Relaxed point defects in CdIn2Te4 (I-4)

Each is one defect in a periodic cell, named by the atoms that it adds and removes. Nearby atoms may have rearranged, and its site needn't be the most stable one. Unless it was free, the lattice is the bulk crystal's, which may come from another functional.

One Te vacancy (Cd8In16Te31, charge +2), relaxed in r2SCAN+rVV10:
55
Lattice="-12.5832 0 0 0 -12.5832 0 -6.2916 -6.2916 12.4744" pbc="T T T"
In -9.452 -9.438 0.014
Cd -12.514 -6.285 0.041
Cd -6.303 -6.248 0.034
In -3.21 -3.132 0.032
In -3.158 -9.524 0.06
Te -10.816 -11.186 1.734
Te -4.568 -11.241 1.736
Te -8.044 -7.716 1.719
Te -1.762 -7.714 1.692
Te -10.743 -4.875 1.712
Te -8.039 -1.424 1.715
Te -1.74 -1.421 1.696
Te -4.533 -4.883 1.762
In -12.566 -9.437 3.032
In -12.579 -3.193 3.008
In -6.288 -9.454 3.062
In -6.293 -3.138 3.109
Te -10.916 -13.974 4.484
Te -4.585 -13.984 4.535
Te -8.031 -11.17 4.52
Te -14.421 -11.015 4.472
Te -4.622 -7.688 4.503
Te -10.992 -7.588 4.455
Te -7.998 -4.866 4.541
Te -14.309 -4.85 4.496
In -13.075 -12.941 5.843
Cd -9.077 -8.973 5.86
In -6.269 -12.533 6.235
Cd -9.519 -3.172 6.216
Cd -3.172 -3.169 6.243
Cd -3.221 -9.337 6.311
In -12.658 -6.245 6.268
In -6.264 -6.247 6.256
Te -7.626 -14.388 7.871
Te -13.973 -14.32 8.025
Te -4.919 -10.843 7.989
Te -13.956 -8.026 7.981
Te -7.666 -7.988 8.008
Te -11.218 -4.556 7.972
Te -4.863 -4.574 7.994
In -15.764 -12.56 9.375
In -15.694 -6.291 9.358
In -9.477 -6.275 9.357
In -8.966 -12.981 9.816
Te -13.977 -10.855 10.711
Te -11.163 -8.078 10.705
Te -14.022 -17.104 10.764
Te -7.746 -17.139 10.76
Te -17.451 -14.326 10.762
Te -11.143 -14.326 10.795
Te -7.687 -10.777 10.792
Te -17.421 -8.01 10.752
In -15.691 -9.427 12.435
Cd -12.596 -6.321 12.425
Cd -18.86 -18.865 12.46

One Te vacancy (Cd8In16Te31, charge -2), relaxed in r2SCAN+rVV10:
55
Lattice="-12.5832 0 0 0 -12.5832 0 -6.2916 -6.2916 12.4744" pbc="T T T"
In -3.092 -3.162 0.018
Cd -0.014 -0.011 0.015
Te -4.589 -11.072 1.64
Te -10.853 -11.138 1.721
Te -8.025 -7.727 1.695
Te -1.722 -7.684 1.655
Te -10.758 -4.9 1.746
Te -4.551 -4.876 1.72
Te -8.025 -1.417 1.705
Te -1.725 -1.444 1.764
In -12.645 -9.416 3.125
In -12.534 -3.179 3.132
In -6.299 -3.165 3.115
In -6.385 -9.488 3.178
Te -14.415 -11.173 4.389
Te -4.562 -14.019 4.496
Te -4.667 -7.708 4.528
Te -14.246 -4.939 4.535
Te -10.967 -13.99 4.571
Te -8.062 -11.219 4.638
Te -8.018 -4.853 4.564
Te -10.818 -8.076 4.821
Cd -15.627 -15.697 6.243
Cd -3.138 -9.449 6.176
In -12.509 -6.344 6.237
Cd -9.409 -15.615 6.262
In -6.289 -12.673 6.25
In -12.388 -12.022 6.269
In -6.383 -6.358 6.292
Cd -10.092 -10.321 6.69
Te -13.866 -14.097 7.804
Te -4.886 -10.877 7.915
Te -7.888 -8.122 7.854
Te -13.988 -8.034 7.944
Te -11.169 -4.57 7.945
Te -4.864 -4.594 7.91
Te -7.677 -14.274 8.042
In -9.408 -12.036 8.965
In -15.686 -12.59 9.273
In -15.699 -6.275 9.337
In -9.44 -6.331 9.311
Te -10.982 -14.059 10.567
Te -13.988 -17.103 10.729
Te -17.399 -14.311 10.717
Te -13.997 -10.861 10.739
Te -11.129 -8.089 10.744
Te -17.414 -7.999 10.745
Te -7.77 -17.171 10.77
Te -7.572 -10.726 10.848
In -9.503 -15.604 12.359
Cd -18.811 -12.563 12.45
Cd -12.535 -12.642 12.42
Cd -12.577 -6.312 12.427
In -15.73 -15.735 12.457
In -15.71 -9.442 12.464

One Te vacancy (Cd8In16Te31, charge +1, atomic moments summing to 0.6 μB), relaxed in r2SCAN+rVV10:
55
Lattice="-12.5832 0 0 0 -12.5832 0 -6.2916 -6.2916 12.4744" pbc="T T T"
In -3.265 -9.504 0.047
In -9.444 -9.409 0.007
Cd -6.297 -6.3 0.014
Cd -12.546 -6.191 0.025
In -3.151 -3.119 0.002
Te -10.819 -11.18 1.702
Te -8.061 -7.704 1.745
Te -1.775 -7.713 1.66
Te -10.745 -4.866 1.746
Te -4.526 -4.872 1.709
Te -8.042 -1.417 1.693
Te -1.752 -1.395 1.728
Te -4.577 -11.25 1.784
In -12.577 -9.427 2.989
In -12.595 -3.184 3.016
In -6.3 -9.447 3.076
In -6.279 -3.141 3.068
Te -10.925 -13.967 4.476
Te -4.563 -13.996 4.496
Te -8.042 -11.168 4.515
Te -14.406 -10.987 4.483
Te -4.623 -7.678 4.505
Te -11.006 -7.603 4.452
Te -14.321 -4.852 4.498
Te -7.986 -4.874 4.497
In -13.077 -12.937 5.838
Cd -9.082 -8.979 5.86
In -6.286 -12.585 6.205
Cd -9.478 -3.151 6.186
Cd -3.201 -3.175 6.246
Cd -3.226 -9.32 6.322
In -12.67 -6.258 6.266
In -6.266 -6.221 6.253
Te -7.595 -14.424 7.795
Te -11.203 -4.556 7.926
Te -13.985 -14.319 8.011
Te -4.93 -10.867 7.951
Te -13.946 -8.04 7.99
Te -7.668 -7.973 7.994
Te -4.853 -4.589 8.019
In -15.772 -12.552 9.367
In -15.675 -6.298 9.397
In -9.482 -6.263 9.352
In -8.647 -13.304 10.212
Te -13.997 -10.86 10.728
Te -17.443 -8.011 10.744
Te -11.161 -8.049 10.722
Te -14.005 -17.069 10.759
Te -7.787 -17.119 10.779
Te -11.249 -14.382 10.774
Te -17.461 -14.288 10.782
Te -7.647 -10.68 10.77
In -15.722 -9.428 12.437
Cd -12.587 -6.285 12.433
Cd -6.307 -6.285 12.453

One Te vacancy (Cd8In16Te31, charge -1, atomic moments summing to 0.6 μB), relaxed in r2SCAN+rVV10:
55
Lattice="-12.5832 0 0 0 -12.5832 0 -6.2916 -6.2916 12.4744" pbc="T T T"
In -3.13 -3.146 0.013
Te -10.838 -11.145 1.706
Te -4.579 -11.066 1.653
Te -8.049 -7.705 1.692
Te -1.708 -7.693 1.682
Te -10.799 -4.857 1.718
Te -4.541 -4.881 1.722
Te -8.017 -1.414 1.702
Te -1.745 -1.415 1.738
In -12.602 -9.431 3.122
In -6.294 -3.166 3.109
In -12.552 -3.126 3.118
In -6.386 -9.461 3.151
Te -10.895 -13.972 4.549
Te -4.547 -14.023 4.491
Te -14.293 -11.189 4.51
Te -4.654 -7.711 4.515
Te -14.212 -4.919 4.527
Te -8.026 -4.865 4.542
Te -8.047 -11.204 4.62
Te -10.801 -8.113 4.866
Cd -15.624 -15.709 6.235
In -6.268 -12.652 6.22
Cd -3.148 -9.433 6.188
In -12.506 -6.347 6.243
Cd -9.41 -15.661 6.26
In -12.325 -12.195 6.334
In -6.391 -6.373 6.267
Cd -9.984 -10.265 6.722
Te -13.867 -14.143 7.869
Te -4.89 -10.874 7.911
Te -7.874 -8.141 7.873
Te -14.006 -8.012 7.948
Te -11.166 -4.574 7.947
Te -4.883 -4.596 7.888
Te -7.702 -14.24 8.013
In -9.466 -12.159 8.995
In -15.698 -12.571 9.292
In -15.725 -6.265 9.335
In -9.442 -6.336 9.317
Te -11.03 -14.092 10.587
Te -7.768 -17.16 10.748
Te -14.011 -17.098 10.723
Te -17.42 -14.296 10.714
Te -13.996 -10.844 10.731
Te -11.153 -8.077 10.734
Te -17.434 -8.001 10.737
Te -7.668 -10.752 10.784
In -15.741 -15.718 12.449
In -9.475 -15.61 12.373
Cd -12.558 -12.611 12.434
Cd -18.848 -12.547 12.434
In -15.709 -9.417 12.449
Cd -12.577 -6.289 12.426
Cd -6.307 -18.868 12.472

One Cd vacancy (Cd7In16Te32, charge -2), relaxed in r2SCAN+rVV10:
55
Lattice="-12.5832 0 0 0 -12.5832 0 -6.2916 -6.2916 12.4744" pbc="T T T"
In -9.485 -9.522 0.046
Cd -12.573 -6.282 0.004
In -3.115 -3.081 0.05
Te -11.039 -11.227 1.538
Te -1.541 -1.369 1.503
Te -4.527 -11.155 1.708
Te -8.038 -7.741 1.692
Te -1.748 -7.719 1.708
Te -10.812 -4.859 1.72
Te -4.534 -4.867 1.72
Te -8.027 -1.435 1.684
In -12.511 -9.453 3.031
In -12.656 -3.127 3.02
In -6.302 -9.471 3.074
In -6.277 -3.122 3.076
Te -10.911 -14.021 4.5
Te -4.562 -13.973 4.507
Te -8.021 -11.188 4.513
Te -14.272 -11.135 4.501
Te -10.882 -7.686 4.53
Te -4.622 -7.725 4.525
Te -14.282 -4.886 4.527
Te -7.977 -4.855 4.517
Cd -9.456 -15.719 6.227
In -12.59 -12.577 6.208
In -6.298 -12.592 6.238
Cd -15.721 -9.437 6.234
Cd -9.418 -9.413 6.225
Cd -3.142 -3.147 6.224
In -12.589 -6.296 6.257
In -6.303 -6.287 6.255
Te -11.154 -10.891 7.936
Te -4.86 -4.588 7.949
Te -7.671 -14.35 7.971
Te -13.985 -14.283 7.956
Te -4.905 -10.848 7.961
Te -13.985 -8.023 7.974
Te -7.697 -8.003 7.976
Te -11.162 -4.588 7.963
In -9.411 -12.605 9.349
In -15.747 -12.575 9.356
In -15.763 -6.354 9.418
In -9.388 -6.238 9.439
Te -14.026 -17.119 10.746
Te -11.143 -8.046 10.748
Te -17.424 -14.319 10.767
Te -11.112 -14.324 10.778
Te -14.058 -10.833 10.774
Te -7.749 -10.85 10.764
Te -7.625 -17.42 11.02
Te -17.537 -7.74 10.99
In -9.334 -15.785 12.415
In -15.839 -9.369 12.407
Cd -12.569 -6.28 12.445
Cd -12.581 -12.574 12.464

One Cd vacancy (Cd7In16Te32, charge -1, atomic moments summing to 0.6 μB), relaxed in r2SCAN+rVV10:
55
Lattice="-12.5832 0 0 0 -12.5832 0 -6.2916 -6.2916 12.4744" pbc="T T T"
In -9.505 -9.511 0.049
Te -1.75 -1.289 1.528
Te -11.01 -11.23 1.586
Te -4.579 -11.131 1.73
Te -8.049 -7.71 1.665
Te -1.73 -7.723 1.713
Te -4.511 -4.879 1.715
Te -10.841 -4.823 1.717
Te -8.027 -1.438 1.689
In -12.639 -3.046 2.979
In -12.5 -9.44 3.061
In -6.331 -9.415 3.09
In -6.271 -3.135 3.064
Te -10.911 -13.968 4.485
Te -4.535 -14.001 4.491
Te -8.015 -11.177 4.502
Te -14.278 -11.112 4.513
Te -10.861 -7.671 4.531
Te -4.613 -7.69 4.516
Te -14.25 -4.826 4.512
Te -7.984 -4.85 4.5
Cd -9.444 -15.691 6.19
In -12.61 -12.575 6.218
In -6.253 -12.554 6.201
Cd -15.719 -9.399 6.235
Cd -9.429 -9.423 6.226
In -6.311 -6.276 6.242
In -12.548 -6.243 6.253
Cd -3.159 -3.164 6.26
Te -7.663 -14.307 7.924
Te -11.172 -10.883 7.936
Te -13.974 -14.305 7.966
Te -4.883 -10.843 7.956
Te -13.982 -7.96 7.952
Te -7.679 -8.019 7.957
Te -11.104 -4.555 7.986
Te -4.914 -4.58 7.98
In -9.402 -12.582 9.32
In -15.741 -12.593 9.354
In -15.784 -6.332 9.421
In -9.385 -6.29 9.424
Te -14.052 -17.113 10.749
Te -11.217 -8.036 10.711
Te -11.031 -14.37 10.762
Te -17.45 -14.318 10.774
Te -14.012 -10.877 10.766
Te -7.743 -10.823 10.752
Te -17.502 -7.908 10.894
Te -7.633 -17.797 11.349
Cd -12.592 -18.847 12.45
Cd -12.53 -12.627 12.443
In -15.768 -9.404 12.408
In -9.488 -9.404 12.443
In -9.306 -15.819 12.459
Cd -6.29 -12.558 12.473

One In vacancy (Cd8In15Te32, charge -3), relaxed in r2SCAN+rVV10:
55
Lattice="-12.5832 0 0 0 -12.5832 0 -6.2916 -6.2916 12.4744" pbc="T T T"
Cd -12.594 -12.568 0.043
In -9.474 -9.463 0.018
Cd -12.581 -6.288 0.012
In -3.128 -3.132 0.012
Te -4.492 -11.171 1.721
Te -7.997 -7.747 1.698
Te -1.737 -7.739 1.705
Te -10.824 -4.868 1.719
Te -4.575 -4.857 1.716
Te -1.727 -1.454 1.75
Te -8.057 -1.411 1.717
Te -10.855 -11.15 1.769
In -6.272 -9.478 3.114
In -6.302 -3.114 3.12
In -12.686 -9.498 3.241
In -12.476 -3.1 3.22
Te -4.583 -14.003 4.534
Te -8.004 -11.151 4.532
Te -10.87 -7.671 4.492
Te -4.586 -7.739 4.548
Te -14.299 -4.897 4.497
Te -8.013 -4.836 4.544
Te -11.189 -13.886 4.792
Te -13.978 -11.278 4.834
Cd -9.493 -15.569 6.144
In -6.302 -12.587 6.248
Cd -3.102 -9.581 6.152
In -12.592 -6.298 6.222
In -6.302 -6.288 6.228
Cd -15.595 -15.686 6.297
Cd -9.542 -9.444 6.297
Te -13.918 -14.019 7.698
Te -11.238 -11.11 7.667
Te -13.986 -8.031 7.947
Te -11.179 -4.565 7.925
Te -4.86 -4.57 7.919
Te -7.683 -14.314 7.973
Te -4.914 -10.862 7.965
Te -7.696 -8.011 7.956
In -15.714 -12.701 9.241
In -9.469 -12.45 9.22
In -15.687 -6.277 9.312
In -9.482 -6.303 9.312
Te -11.123 -14.27 10.699
Te -14.075 -10.873 10.725
Te -7.769 -17.17 10.762
Te -14.014 -17.099 10.754
Te -17.458 -14.33 10.783
Te -7.718 -10.84 10.782
Te -11.161 -8.059 10.75
Te -17.412 -7.971 10.772
In -9.467 -15.688 12.447
Cd -12.584 -12.573 12.42
Cd -12.575 -18.863 12.464
In -15.728 -9.45 12.466

One In vacancy (Cd8In15Te32, charge -2, atomic moments summing to 0.6 μB), relaxed in r2SCAN+rVV10:
55
Lattice="-12.5832 0 0 0 -12.5832 0 -6.2916 -6.2916 12.4744" pbc="T T T"
Cd -0.014 -12.558 0.016
In -9.477 -9.448 0.005
In -9.467 -3.145 0.012
In -3.135 -3.136 0.011
Te -10.847 -11.158 1.745
Te -4.515 -11.177 1.705
Te -1.752 -7.781 1.726
Te -8.011 -7.74 1.7
Te -10.88 -4.873 1.698
Te -4.554 -4.869 1.723
Te -8.049 -1.423 1.728
Te -1.719 -1.442 1.74
In -6.28 -9.472 3.099
In -6.281 -3.124 3.122
In -12.637 -9.498 3.232
In -12.497 -3.094 3.217
Te -8.016 -11.157 4.52
Te -4.54 -7.797 4.549
Te -10.871 -7.623 4.468
Te -14.309 -4.858 4.514
Te -7.963 -4.894 4.522
Te -4.574 -13.988 4.552
Te -11.027 -13.933 4.687
Te -13.641 -11.268 5.131
Cd -9.47 -15.668 6.129
In -6.31 -12.578 6.246
Cd -15.631 -9.607 6.189
Cd -9.504 -9.399 6.218
In -12.599 -6.274 6.219
In -6.255 -6.33 6.222
Cd -15.589 -15.652 6.327
Te -11.371 -10.86 7.711
Te -13.887 -14.035 7.773
Te -11.175 -4.564 7.925
Te -4.876 -4.563 7.909
Te -7.738 -14.29 7.954
Te -4.901 -10.867 7.959
Te -13.998 -7.983 7.962
Te -7.69 -8.034 7.951
In -9.59 -12.499 9.151
In -15.718 -12.684 9.271
In -15.726 -6.26 9.333
In -9.473 -6.313 9.299
Te -7.779 -17.164 10.743
Te -11.189 -14.284 10.697
Te -14.096 -10.855 10.749
Te -7.813 -10.895 10.728
Te -11.156 -8.067 10.739
Te -14.024 -17.11 10.756
Te -17.471 -14.329 10.765
Te -17.44 -7.988 10.76
In -9.487 -15.696 12.427
Cd -12.595 -12.554 12.437
Cd -6.343 -12.597 12.466
Cd -12.603 -6.309 12.455

One interstitial Te atom (Cd8In16Te33, charge -2), loosely relaxed in r2SCAN+rVV10:
57
Lattice="-12.5832 0 0 0 -12.5832 0 -6.2916 -6.2916 12.4744" pbc="T T T"
Cd -6.427 -12.555 0.033
In -3.302 -9.269 0.004
Cd -0.193 -6.203 0.027
In -9.492 -3.082 0.019
Te -10.427 -11.503 1.535
Te -12.685 -9.301 1.525
Te -8.1 -7.692 1.649
Te -1.767 -1.359 1.649
Te -4.633 -11.084 1.703
Te -2.196 -7.345 1.688
Te -10.94 -4.819 1.708
Te -4.632 -4.742 1.722
Te -7.986 -1.537 1.786
In -6.378 -9.379 3.106
In -12.655 -3.076 3.109
In -6.292 -3.138 3.412
In -11.821 -10.162 4.116
Te -4.538 -13.783 4.532
Te -8.193 -4.915 4.529
Te -10.994 -13.927 4.57
Te -14.613 -11.361 4.628
Te -8.054 -11.066 4.607
Te -4.71 -7.64 4.569
Te -14.341 -4.792 4.565
Te -10.656 -7.362 4.658
Cd -9.525 -15.685 6.239
Cd -3.208 -15.605 6.242
Cd -3.224 -9.427 6.227
In -12.779 -12.574 6.309
In -6.302 -12.477 6.272
Cd -9.466 -9.275 6.343
In -12.55 -6.181 6.25
In -6.447 -6.249 6.273
Te -7.739 -14.245 7.934
Te -11.262 -10.822 7.943
Te -14.02 -7.948 7.885
Te -4.969 -4.504 7.921
Te -4.989 -10.749 8.028
Te -11.273 -4.426 8.025
Te -14.069 -14.328 8.079
Te -7.701 -7.933 8.114
In -15.816 -12.519 9.343
In -9.517 -12.527 9.32
In -15.773 -6.238 9.282
In -9.51 -6.159 9.366
Te -14.033 -17.118 10.681
Te -11.289 -14.217 10.682
Te -14.098 -10.78 10.748
Te -7.836 -10.749 10.701
Te -17.456 -7.998 10.699
Te -11.227 -7.922 10.747
Te -7.841 -17.047 10.819
Te -17.51 -14.194 10.775
Cd -18.841 -18.791 12.445
In -15.802 -15.732 12.412
Cd -12.624 -12.475 12.472
In -9.538 -9.364 12.451

One interstitial Te atom (Cd8In16Te33, charge -1, atomic moments summing to 0.6 μB), loosely relaxed in r2SCAN+rVV10:
57
Lattice="-12.5832 0 0 0 -12.5832 0 -6.2916 -6.2916 12.4744" pbc="T T T"
Cd -12.581 -12.478 0.038
Cd -6.371 -12.526 0.046
In -9.532 -9.429 0.011
In -9.496 -3.104 0.036
Te -12.787 -9.197 1.422
Te -2.238 -7.262 1.553
Te -10.465 -11.482 1.666
Te -4.595 -11.064 1.733
Te -8.104 -7.675 1.696
Te -10.937 -4.842 1.725
Te -4.633 -4.758 1.701
Te -1.789 -1.364 1.697
Te -7.993 -1.5 1.769
In -6.366 -9.372 3.12
In -12.656 -3.092 3.115
In -6.299 -3.131 3.279
In -11.933 -10.039 3.927
Te -4.663 -7.64 4.55
Te -10.967 -13.956 4.573
Te -4.591 -13.871 4.551
Te -14.463 -11.284 4.633
Te -8.037 -11.089 4.6
Te -8.098 -4.869 4.551
Te -14.343 -4.825 4.555
Te -10.736 -7.492 4.672
Cd -3.203 -9.4 6.241
Cd -9.491 -15.686 6.266
Cd -3.213 -15.665 6.253
In -12.728 -12.634 6.332
In -6.32 -12.511 6.289
In -6.378 -6.254 6.279
In -12.601 -6.214 6.275
Cd -9.408 -9.321 6.36
Te -11.261 -10.821 7.92
Te -14.03 -7.962 7.949
Te -7.738 -14.249 7.986
Te -4.964 -10.767 8.001
Te -11.267 -4.463 8.002
Te -4.962 -4.514 7.968
Te -14.072 -14.35 8.061
Te -7.673 -7.936 8.094
In -15.79 -12.52 9.335
In -9.526 -12.516 9.326
In -15.779 -6.243 9.342
In -9.512 -6.201 9.349
Te -11.329 -14.208 10.644
Te -14.062 -17.106 10.749
Te -7.85 -10.694 10.656
Te -11.24 -7.932 10.75
Te -7.863 -17.081 10.805
Te -17.481 -14.195 10.769
Te -14.097 -10.768 10.751
Te -17.474 -7.979 10.771
In -9.643 -15.568 12.42
Cd -6.441 -12.41 12.405
In -9.528 -9.342 12.45
Cd -12.659 -12.498 12.463

One interstitial Cd atom (Cd9In16Te32, charge +2), relaxed in r2SCAN+rVV10:
57
Lattice="-12.5832 0 0 0 -12.5832 0 -6.2916 -6.2916 12.4744" pbc="T T T"
Te -1.484 -7.875 1.467
Te -4.764 -4.657 1.485
Te -10.769 -11.189 1.7
Te -4.501 -11.17 1.718
Te -8.056 -7.699 1.696
Te -10.758 -4.847 1.715
Te -1.734 -1.379 1.713
Te -8.048 -1.343 1.665
In -6.356 -9.501 2.989
In -12.464 -3.037 2.997
Cd -3.117 -6.271 3.072
In -12.468 -9.517 3.172
In -6.372 -3 3.17
Te -10.821 -13.936 4.507
Te -4.569 -13.92 4.501
Te -14.27 -11.184 4.497
Te -8.011 -11.172 4.501
Te -10.835 -7.667 4.485
Te -8.006 -4.852 4.478
Te -4.718 -7.89 4.703
Te -14.104 -4.648 4.707
Cd -9.417 -15.692 6.226
In -12.546 -12.572 6.233
In -6.297 -12.539 6.239
Cd -9.4 -9.409 6.216
Cd -3.228 -15.578 6.322
Cd -15.585 -9.528 6.327
In -12.484 -6.363 6.3
In -6.353 -6.173 6.282
Te -11.164 -10.822 7.927
Te -7.657 -7.997 7.945
Te -11.153 -4.549 7.941
Te -13.928 -14.281 7.969
Te -7.655 -14.296 7.952
Te -4.877 -10.845 7.956
Te -13.935 -8.007 8.008
Te -4.884 -4.536 7.978
In -15.704 -12.565 9.314
In -9.419 -12.557 9.289
In -15.714 -6.271 9.349
In -9.408 -6.274 9.311
Te -14.003 -17.099 10.724
Te -7.701 -17.124 10.714
Te -17.414 -14.303 10.704
Te -11.129 -14.305 10.688
Te -14.014 -10.806 10.705
Te -7.714 -10.8 10.686
Te -17.433 -8.009 10.732
Te -11.129 -7.989 10.715
Cd -12.697 -12.674 12.328
Cd -18.711 -12.421 12.33
Cd -18.848 -18.843 12.444
Cd -12.558 -18.839 12.421
In -9.501 -15.801 12.369
In -15.737 -15.725 12.436
In -15.696 -9.394 12.434
In -9.341 -9.319 12.375

One interstitial Cd atom (Cd9In16Te32, charge +1, atomic moments summing to 0.6 μB), relaxed in r2SCAN+rVV10:
57
Lattice="-12.5832 0 0 0 -12.5832 0 -6.2916 -6.2916 12.4744" pbc="T T T"
Te -1.441 -7.928 1.533
Te -4.775 -4.626 1.507
Te -8.039 -7.705 1.643
Te -10.756 -11.192 1.695
Te -4.514 -11.142 1.683
Te -10.781 -4.831 1.673
Te -8.034 -1.365 1.707
Te -1.726 -1.399 1.652
In -6.355 -9.484 2.988
Cd -3.114 -6.271 3.029
In -12.478 -3.038 2.989
In -12.41 -9.571 3.369
In -6.376 -3.012 3.365
Te -10.848 -13.939 4.518
Te -4.459 -13.782 4.498
Te -14.399 -11.296 4.491
Te -8.006 -11.148 4.514
Te -10.719 -7.543 4.486
Te -8.16 -4.966 4.481
Te -4.732 -7.867 4.701
Te -14.114 -4.643 4.704
In -12.615 -12.587 6.225
In -6.249 -12.509 6.228
Cd -9.391 -9.355 6.216
Cd -9.452 -3.146 6.221
Cd -3.225 -15.52 6.306
Cd -15.617 -9.564 6.305
In -12.445 -6.338 6.281
In -6.423 -6.179 6.272
Te -7.645 -14.3 7.889
Te -11.17 -10.826 7.875
Te -13.934 -8.013 7.942
Te -4.881 -4.537 7.921
Te -13.932 -14.292 8.016
Te -4.895 -10.82 8.001
Te -7.652 -8 7.997
Te -11.18 -4.531 7.985
In -9.409 -12.558 9.225
In -15.713 -12.558 9.331
In -15.707 -6.272 9.301
In -9.423 -6.266 9.329
Te -13.99 -17.129 10.704
Te -7.702 -17.118 10.714
Te -17.409 -14.319 10.703
Te -11.105 -14.286 10.667
Te -14.013 -10.801 10.706
Te -7.699 -10.836 10.658
Te -17.412 -7.998 10.716
Te -11.135 -7.997 10.717
Cd -12.638 -12.64 12.329
Cd -18.757 -12.481 12.347
In -9.347 -9.378 12.349
Cd -18.814 -18.823 12.435
In -15.73 -15.765 12.421
In -9.469 -15.749 12.376
In -15.672 -9.36 12.442
Cd -12.583 -6.29 12.446

One interstitial In atom (Cd8In17Te32, charge +3), relaxed in r2SCAN+rVV10:
57
Lattice="-12.5832 0 0 0 -12.5832 0 -6.2916 -6.2916 12.4744" pbc="T T T"
Te -1.496 -7.873 1.476
Te -4.762 -4.656 1.477
Te -10.773 -11.187 1.697
Te -4.493 -11.18 1.72
Te -8.063 -7.691 1.7
Te -10.747 -4.856 1.719
Te -1.736 -1.37 1.716
Te -8.051 -1.349 1.661
In -6.37 -9.519 2.952
In -12.445 -3.023 2.961
In -3.129 -6.263 3.073
In -12.444 -9.537 3.211
In -6.397 -2.979 3.208
Te -10.82 -13.948 4.509
Te -4.57 -13.906 4.491
Te -14.266 -11.199 4.494
Te -8.007 -11.162 4.503
Te -10.824 -7.66 4.478
Te -8.009 -4.86 4.477
Te -4.708 -7.886 4.71
Te -14.112 -4.656 4.708
Cd -9.417 -15.695 6.233
In -12.543 -12.584 6.241
In -6.297 -12.531 6.243
Cd -9.399 -9.406 6.222
Cd -3.27 -15.553 6.336
Cd -15.542 -9.553 6.344
In -12.47 -6.404 6.319
In -6.367 -6.139 6.311
Te -7.647 -14.299 7.948
Te -11.168 -10.819 7.924
Te -7.648 -7.997 7.947
Te -11.167 -4.551 7.934
Te -13.937 -14.295 7.966
Te -4.875 -10.831 7.95
Te -13.934 -8.015 8.032
Te -4.883 -4.526 8.002
In -15.709 -12.566 9.313
In -9.412 -12.553 9.267
In -9.412 -6.272 9.309
In -15.709 -6.265 9.367
Te -13.992 -17.092 10.73
Te -7.708 -17.113 10.718
Te -17.423 -14.302 10.712
Te -11.134 -14.299 10.658
Te -14.008 -10.81 10.704
Te -7.702 -10.8 10.667
Te -17.435 -8.008 10.732
Te -11.13 -7.997 10.716
In -9.545 -15.813 12.343
Cd -12.719 -12.708 12.305
Cd -18.701 -12.397 12.32
In -9.301 -9.299 12.349
Cd -18.849 -18.839 12.437
Cd -12.558 -18.844 12.423
In -15.736 -15.724 12.433
In -15.698 -9.399 12.426

One interstitial In atom (Cd8In17Te32, charge +1), relaxed in r2SCAN+rVV10:
57
Lattice="-12.5832 0 0 0 -12.5832 0 -6.2916 -6.2916 12.4744" pbc="T T T"
Cd -6.299 -6.236 0.049
In -3.195 -3.157 0.051
Te -1.501 -7.887 1.322
Te -10.74 -11.254 1.644
Te -4.589 -11.14 1.725
Te -8.136 -7.687 1.664
Te -10.832 -4.81 1.69
Te -8.026 -1.424 1.696
Te -1.788 -1.349 1.677
Te -4.514 -4.911 1.817
In -12.46 -9.546 3.041
In -6.522 -9.535 2.995
In -12.488 -2.948 2.988
In -6.294 -3.136 3.103
In -14.69 -7.409 4.199
Te -10.81 -13.892 4.507
Te -4.643 -13.907 4.488
Te -14.296 -11.171 4.477
Te -8.125 -11.235 4.529
Te -10.883 -7.657 4.47
Te -8.079 -4.822 4.48
Te -4.973 -7.942 4.723
Te -14.107 -4.512 4.684
Cd -9.461 -15.673 6.249
In -12.584 -12.563 6.208
Cd -9.47 -9.399 6.206
Cd -3.283 -15.545 6.3
In -6.356 -12.557 6.255
Cd -15.716 -9.549 6.348
In -12.504 -6.249 6.307
In -6.478 -6.164 6.305
Te -13.95 -14.292 7.939
Te -11.225 -10.817 7.925
Te -7.711 -14.291 7.992
Te -4.915 -10.911 8.017
Te -13.977 -7.983 7.985
Te -7.722 -8.026 7.96
Te -11.128 -4.551 8.018
Te -4.93 -4.535 7.954
In -15.675 -12.595 9.348
In -9.481 -12.543 9.313
In -15.749 -6.262 9.328
In -9.47 -6.371 9.383
Te -7.784 -17.161 10.711
Te -14.019 -17.109 10.703
Te -17.437 -14.308 10.685
Te -11.226 -14.239 10.728
Te -7.809 -10.75 10.702
Te -17.449 -8.016 10.711
Te -14.006 -10.826 10.754
Te -11.203 -8.064 10.794
In -9.586 -15.798 12.341
Cd -18.743 -12.382 12.259
Cd -12.612 -18.851 12.441
In -15.754 -15.726 12.401
In -15.714 -9.394 12.426
Cd -6.304 -6.278 12.412
